Relaxed surfaces of Ir2VSn (I4/mmm)

Miller indices refer to the conventional cell with roughly a = 4.1 Å, c = 7.2 Å. A slab's termination, or an adsorbate's site, needn't be the most stable one. Unless it was free, the lattice is the bulk crystal's, which may come from another functional.

A (112) slab (40 Ir, 20 Sn and 20 V atoms), relaxed in r2SCAN:
80
Lattice="5.7667 0 0 0 18.7424 0 0 0 23.6516" pbc="T T F"
Sn 0 7.677 6.939
Sn 0 17.048 6.939
Sn 0 3.001 6.959
Sn 0 12.372 6.959
Ir 1.427 0.653 7.43
Ir 4.34 0.653 7.43
V 2.883 3.04 7.446
Ir 1.432 5.358 7.417
Ir 4.335 5.358 7.417
Ir 1.427 10.024 7.43
Ir 4.34 10.024 7.43
V 2.883 12.411 7.446
Ir 1.432 14.729 7.417
Ir 4.335 14.729 7.417
V 2.883 7.728 7.453
V 2.883 17.1 7.453
V 0 1.137 9.49
Ir 1.396 3.413 9.512
Ir 4.371 3.413 9.512
V 0 5.836 9.492
Ir 1.401 8.087 9.524
Ir 4.366 8.087 9.524
V 0 10.509 9.49
Ir 1.396 12.784 9.512
Ir 4.371 12.784 9.512
V 0 15.207 9.492
Ir 1.401 17.458 9.524
Ir 4.366 17.458 9.524
Sn 2.883 1.103 9.617
Sn 2.883 5.772 9.614
Sn 2.883 10.474 9.617
Sn 2.883 15.144 9.614
Ir 1.418 1.705 11.826
Ir 4.349 1.705 11.826
Sn 0 4.044 11.82
V 2.883 4.049 11.83
Ir 1.419 6.391 11.826
Ir 4.348 6.391 11.826
Sn 0 8.738 11.831
V 2.883 8.733 11.821
Ir 1.418 11.077 11.826
Ir 4.349 11.077 11.826
Sn 0 13.415 11.82
V 2.883 13.42 11.83
Ir 1.419 15.762 11.826
Ir 4.348 15.762 11.826
Sn 0 18.109 11.831
V 2.883 18.104 11.821
Sn 2.883 2.308 14.034
Sn 2.883 7.01 14.038
Sn 2.883 11.679 14.034
Sn 2.883 16.381 14.038
Ir 1.401 4.695 14.128
Ir 4.366 4.695 14.128
Ir 1.396 9.369 14.139
Ir 4.371 9.369 14.139
Ir 1.401 14.067 14.128
Ir 4.366 14.067 14.128
Ir 1.396 18.74 14.139
Ir 4.371 18.74 14.139
V 0 2.273 14.161
V 0 6.946 14.16
V 0 11.645 14.161
V 0 16.317 14.16
V 2.883 0.371 16.205
Ir 1.427 2.758 16.222
Ir 4.34 2.758 16.222
V 2.883 5.054 16.199
Ir 1.432 7.424 16.234
Ir 4.335 7.424 16.234
V 2.883 9.742 16.205
Ir 1.427 12.129 16.222
Ir 4.34 12.129 16.222
V 2.883 14.425 16.199
Ir 1.432 16.795 16.234
Ir 4.335 16.795 16.234
Sn 0 0.41 16.692
Sn 0 5.105 16.713
Sn 0 9.781 16.692
Sn 0 14.476 16.713

A (111) slab (32 Ir, 16 Sn and 16 V atoms, net moment 4.9 μB), relaxed in r2SCAN with the first 20 atoms held:
64
Lattice="5.7667 0 0 0 15.8591 0 0 0 25.304" pbc="T T F"
Ir 1.442 0.148 11.309
Ir 4.325 0.148 11.309
Ir 1.442 8.077 11.309
Ir 4.325 8.077 11.309
Sn 0 5.832 11.98
V 2.883 5.832 11.98
V 0 13.762 11.98
Sn 2.883 13.762 11.98
Ir 1.442 3.588 12.652
Ir 4.325 3.588 12.652
Ir 1.442 11.518 12.652
Ir 4.325 11.518 12.652
Sn 0 1.344 13.324
V 2.883 1.344 13.324
V 0 9.273 13.324
Sn 2.883 9.273 13.324
Ir 1.442 7.029 13.995
Ir 4.325 7.029 13.995
Ir 1.442 14.958 13.995
Ir 4.325 14.958 13.995
Sn 2.883 10.949 7.347
Ir 1.53 13.299 7.553
Ir 4.237 13.299 7.553
Sn 0 3.443 7.724
V 2.883 3.425 8.13
V 0 11.449 8.121
Ir 1.407 9.179 8.733
Ir 4.36 9.179 8.733
Ir 1.473 1.348 8.776
Ir 4.294 1.348 8.776
Sn 0 14.947 9.024
Sn 2.883 6.896 9.092
V 2.883 14.877 9.239
V 0 7.007 9.415
Ir 1.416 4.689 9.864
Ir 4.351 4.689 9.864
Ir 1.481 12.519 10.031
Ir 4.285 12.519 10.031
V 2.883 10.35 10.531
V 0 2.452 10.582
Sn 2.883 2.456 10.735
Sn 0 10.336 10.699
Sn 2.883 4.77 14.605
Sn 0 12.65 14.569
V 2.883 12.654 14.722
V 0 4.755 14.772
Ir 1.402 2.587 15.273
Ir 4.365 2.587 15.273
Ir 1.467 10.417 15.44
Ir 4.3 10.417 15.44
V 2.883 8.099 15.889
V 0 0.229 16.065
Sn 0 8.21 16.212
Sn 2.883 0.159 16.28
Ir 1.41 13.758 16.528
Ir 4.357 13.758 16.528
Ir 1.477 5.927 16.571
Ir 4.29 5.927 16.571
V 2.883 3.657 17.182
V 0 11.68 17.174
Sn 2.883 11.662 17.58
Ir 1.354 1.807 17.751
Ir 4.413 1.807 17.751
Sn 0 4.157 17.957
